Relaxed surfaces of AlInP2 (Pmc21)

Miller indices refer to the conventional cell with roughly a = 4.0 Å, b = 6.9 Å, c = 6.6 Å. A slab's termination, or an adsorbate's site, needn't be the most stable one. Unless it was free, the lattice is the bulk crystal's, which may come from another functional.

A (010) slab (4 Al, 4 In and 8 P atoms), relaxed in r2SCAN+rVV10:
16
Lattice="3.9926 0 0 0 6.5834 0 0 0 25.8293" pbc="T T F"
P 1.996 3.919 6.994
In 1.996 6.256 7.674
Al 0 3.398 8.195
P 0 0.99 8.422
P 0 4.269 10.435
Al 0 0.059 10.626
P 1.996 0.795 11.695
In 1.996 3.356 11.684
In 1.996 0.064 14.145
P 1.996 4.087 14.134
Al 0 3.35 15.203
P 0 0.977 15.394
P 0 4.282 17.407
Al 0 0.106 17.634
In 1.996 2.964 18.155
P 1.996 0.627 18.835

A (110) slab (6 Al, 6 In and 12 P atoms), relaxed in r2SCAN+rVV10:
24
Lattice="6.5834 0 0 0 8.0023 0 0 0 22.5058" pbc="T T F"
P 0.902 4.113 7.011
P 0.632 7.902 6.993
In 2.976 7.967 7.651
Al 3.014 4.024 7.802
In 0.118 2.045 8.256
P 4.294 5.916 8.267
Al 0.139 5.967 8.253
P 4.111 2.068 8.479
P 0.796 5.92 10.578
P 0.991 2.096 10.687
In 3.36 5.985 10.705
Al 3.367 2.023 10.761
Al 0.075 3.987 11.745
In 0.069 0.025 11.801
P 4.282 3.914 11.819
P 4.088 0.09 11.927
P 0.819 3.942 14.027
P 1.002 0.094 14.239
Al 3.431 0.043 14.253
In 3.41 3.965 14.25
Al 6.305 1.986 14.704
In 6.267 6.046 14.855
P 4.194 1.897 15.495
P 3.924 6.11 15.513

A (100) slab (6 Al, 6 In and 12 P atoms), relaxed in r2SCAN+rVV10 with the first 8 atoms held:
24
Lattice="6.5834 0 0 0 6.9351 0 0 0 24.3214" pbc="T T F"
P 4.019 1.248 11.163
In 6.57 1.19 11.163
P 0.727 5.687 11.163
In 3.279 5.745 11.163
Al 3.297 2.336 13.159
P 0.926 2.426 13.159
P 4.218 4.509 13.159
Al 0.005 4.599 13.159
P 3.931 1.385 7.05
P 0.639 5.55 7.05
In 6.295 0.863 7.569
In 3.003 6.072 7.569
Al 3.307 2.311 9.126
P 0.921 2.432 9.129
P 4.212 4.503 9.129
Al 0.015 4.624 9.126
P 4.04 1.241 15.14
P 0.748 5.694 15.14
In 0.035 1.22 15.251
In 3.327 5.715 15.251
Al 3.074 2.717 16.694
Al 6.366 4.218 16.694
P 0.905 2.332 17.376
P 4.196 4.603 17.376

A (120) slab (8 Al, 8 In and 16 P atoms), relaxed in r2SCAN+rVV10:
32
Lattice="6.5834 0 0 0 10.5763 0 0 0 23.9025" pbc="T T F"
P 0.941 7.756 7.018
P 3.993 5.162 7.539
Al 3.065 7.265 7.734
In 6.37 5.775 7.959
P 0.665 0.723 8.2
P 4.302 8.986 8.748
In 3.025 0.57 8.828
Al 0.147 9.087 8.809
Al 3.359 4.553 9.73
P 0.971 4.57 9.838
In 0.064 2.199 10.153
P 4.088 2.334 10.275
P 0.799 8.229 10.987
In 3.375 8.285 11.087
P 4.272 5.941 11.435
Al 0.072 5.999 11.495
Al 3.364 1.563 12.408
P 0.981 1.621 12.467
In 0.083 9.853 12.816
P 4.091 9.909 12.915
P 0.796 5.228 13.627
In 3.355 5.363 13.749
P 4.263 2.992 14.065
Al 0.067 3.009 14.173
In 6.317 6.991 15.075
Al 3.439 9.051 15.094
P 1.01 9.152 15.155
P 3.957 6.839 15.703
In 3.078 1.787 15.944
Al 6.356 0.297 16.169
P 0.701 2.4 16.363
P 4.233 10.383 16.884

A (130) slab (12 Al, 12 In and 24 P atoms), relaxed in r2SCAN+rVV10:
48
Lattice="6.5834 0 0 0 13.8406 0 0 0 24.5413" pbc="T T F"
P 0.707 1.151 7.027
P 4.229 12.561 6.966
P 3.977 5.646 7.187
P 0.937 8.301 7.161
In 3.093 0.823 7.631
In 6.352 6.176 7.716
Al 6.364 12.992 7.694
Al 3.068 7.683 7.779
P 4.269 9.164 9.138
In 3.355 11.537 9.12
In 0.044 2.299 9.199
Al 3.354 4.641 9.233
Al 0.089 9.204 9.166
P 0.783 11.485 9.198
P 4.072 2.364 9.383
P 0.965 4.668 9.358
P 4.269 5.717 11.153
P 0.786 8.023 11.154
P 0.973 1.237 11.332
Al 3.35 1.167 11.326
Al 0.065 5.736 11.281
In 3.349 8.084 11.278
In 0.044 12.72 11.333
P 4.069 12.726 11.305
P 4.265 2.238 13.21
Al 0.058 2.308 13.216
P 0.777 4.59 13.236
In 3.336 4.596 13.208
In 0.057 9.231 13.263
Al 3.357 11.58 13.26
P 4.077 9.293 13.388
P 0.977 11.598 13.388
P 0.78 1.111 15.158
P 4.257 12.647 15.183
In 3.335 1.176 15.342
P 4.074 5.83 15.344
Al 0.063 12.674 15.308
In 0.063 5.778 15.421
Al 3.38 8.112 15.375
P 0.977 8.152 15.403
Al 3.073 4.324 16.847
Al 6.359 9.632 16.762
In 3.06 11.139 16.825
In 6.385 2.652 16.91
P 4.228 9.015 17.38
P 0.686 11.67 17.354
P 3.999 2.324 17.514
P 0.937 4.754 17.575
